Relaxed structures from a DFT study of the aqueous cleavage of the Si-O bond of Si(OH)2F-OSi(OH)3 (a cluster model of SiO2) by water (helped by NH4⁺); 3 further explicit waters

They can include metastable forms and fragments. Learned potentials proposed many of the starting structures.

The reactants' complex (1 F, 17 H, 1 N, 10 O and 2 Si atoms, charge +1, singlet), relaxed in B3LYP-D4 in a continuum of water:
31
pbc="F F F"
O 3.224 -0.007 0.743
Si 1.753 0.235 1.403
O 1.9 0.698 2.955
O 0.857 -1.13 1.46
O 0.96 1.38 0.544
Si 0.325 1.951 -0.826
O -1.238 1.538 -0.984
O 1.139 1.525 -2.15
F 0.401 3.555 -0.721
O -2.775 1.798 1.209
N -2.023 -0.979 1.376
O -1.727 -1.152 -1.487
O 0.684 -2.291 -0.958
O 2.651 -0.655 -1.865
H 3.231 -0.239 -0.217
H 2.325 1.544 3.163
H 0.822 -1.668 0.622
H -1.844 1.684 -0.209
H 1.731 0.723 -2.131
H -2.429 2.434 1.855
H -3.705 2.044 1.08
H -2.359 -0.003 1.488
H -1.614 -0.175 -1.496
H -2.562 -1.612 1.975
H -1.013 -1.031 1.614
H -2.125 -1.245 0.379
H -2.292 -1.37 -2.243
H -0.204 -1.958 -1.249
H 0.661 -3.254 -1.058
H 2.003 -1.386 -1.701
H 3.244 -0.954 -2.571

The products' complex (1 F, 17 H, 1 N, 10 O and 2 Si atoms, charge +1, singlet), relaxed in B3LYP-D4 in a continuum of water:
31
pbc="F F F"
O -0.677 1.255 -1.596
Si -0.963 -0.304 -2.002
O -0.904 -0.403 -3.632
O 0.124 -1.304 -1.283
O -2.456 -0.723 -1.502
Si -1.389 -2.038 1.838
O -0.788 -2.947 0.642
O -2.22 -0.756 1.307
F -2.414 -3.008 2.603
O 1.838 2.186 -2.008
N 1.285 0.794 1.984
O -0.267 -1.516 2.908
O 2.368 -0.062 -0.513
O -1.248 1.696 1.067
H 0.215 1.648 -1.78
H -0.947 -1.273 -4.056
H 2.372 0.746 -1.08
H -0.386 -2.447 -0.116
H -2.583 -0.784 -0.531
H 2.117 2.247 -2.936
H 2.047 3.052 -1.621
H 0.936 -0.039 2.487
H 1.911 1.336 2.587
H 0.454 1.358 1.715
H 1.785 0.489 1.122
H 0.336 -2.157 3.316
H 1.008 -0.926 -1.016
H 3.238 -0.476 -0.619
H -1.879 0.185 1.345
H -1.11 1.709 0.09
H -1.802 2.463 1.279

An intermediate (1 F, 17 H, 1 N, 10 O and 2 Si atoms, charge +1, singlet), relaxed in B3LYP-D4 in a continuum of water:
31
pbc="F F F"
O 1.119 0.372 -1.755
Si 0.335 1.589 -0.989
O 0.064 2.681 -2.177
O 1.261 2.244 0.179
O -1.076 1.071 -0.387
Si -2.031 -0.011 0.388
O -3.65 0.313 0.477
O -2.524 -0.837 -1.312
F -1.716 0.597 1.944
O 0.786 1.346 2.686
N 1.337 -1.345 1.855
O -1.333 -1.466 0.79
O -0.541 -1.496 -2.837
O 3.051 -0.951 -0.422
H 0.144 -0.841 -2.556
H -0.507 3.44 -1.989
H 1.127 1.964 1.12
H -3.92 0.779 1.282
H -3.197 -0.352 -1.817
H 0.94 1.901 3.465
H -0.181 1.197 2.637
H 0.379 -1.532 1.494
H 1.621 -2.084 2.505
H 2.005 -1.292 1.06
H 1.318 -0.428 2.341
H -1.424 -2.194 0.159
H 1.855 -0.099 -1.283
H -1.779 -1.091 -1.961
H -0.688 -1.333 -3.782
H 3.391 -1.731 -0.891
H 3.835 -0.412 -0.225

An intermediate (1 F, 17 H, 1 N, 10 O and 2 Si atoms, charge +1, singlet), relaxed in B3LYP-D4 in a continuum of water:
31
pbc="F F F"
O 2.76 0.157 0.329
Si 1.582 -0.936 0.706
O 1.525 -2.154 -0.41
O 1.914 -1.672 2.131
O 0.185 -0.196 0.579
Si -0.852 0.982 1.293
O 0.321 1.406 2.414
O -0.924 1.782 -0.211
F -1.932 2.187 1.948
O -2.313 -2.478 0.269
N 1.667 2.253 -1.24
O -1.995 -0.209 1.642
O -0.768 -2.216 -1.71
O -1.011 0.21 -2.452
H 3.693 -0.101 0.367
H 2.226 -2.82 -0.467
H 2.06 -1.121 2.915
H 0.044 2.108 3.019
H -1.503 2.56 -0.216
H -3.25 -2.545 0.031
H -0.883 -1.239 -2.033
H 0.677 2.175 -0.915
H 2.023 3.198 -1.061
H 1.716 2.06 -2.247
H -2.222 -1.633 0.793
H -2.805 0.133 2.049
H 0.144 -2.273 -1.295
H -1.442 -2.347 -0.922
H 2.237 1.554 -0.722
H -1.039 0.793 -1.652
H -1.836 0.381 -2.933

An intermediate (1 F, 17 H, 1 N, 10 O and 2 Si atoms, charge +1, singlet), relaxed in B3LYP-D4 in a continuum of water:
31
pbc="F F F"
O 0.182 -0.392 -2.121
Si -0.996 0.514 -1.426
O -2.319 -0.343 -1.078
O -1.491 1.775 -2.325
O -0.283 1.053 -0.018
Si 0.948 2.489 0.306
O -0.261 3.161 1.221
O 1.921 1.326 1.005
F 2.051 3.744 0.58
O 0.953 2.675 -1.346
N 1.875 -1.317 0.039
O -0.264 -2.572 1.444
O -1.049 -0.075 2.083
O -2.105 -2.985 -0.555
H 0.019 -0.82 -2.976
H -2.254 -1.316 -0.898
H 1.519 3.387 -1.678
H -0.011 3.99 1.656
H 2.752 1.666 1.37
H 2.775 -1.803 -0.016
H -0.606 0.599 0.877
H 1.995 -0.374 0.47
H 1.481 -1.182 -0.907
H -0.208 -3.304 2.076
H 1.198 -1.873 0.601
H -0.819 2.48 -2.375
H -0.927 -2.843 0.764
H -0.764 -1.022 1.979
H -0.572 0.264 2.856
H -2.945 -3.397 -0.294
H -1.793 -3.505 -1.314
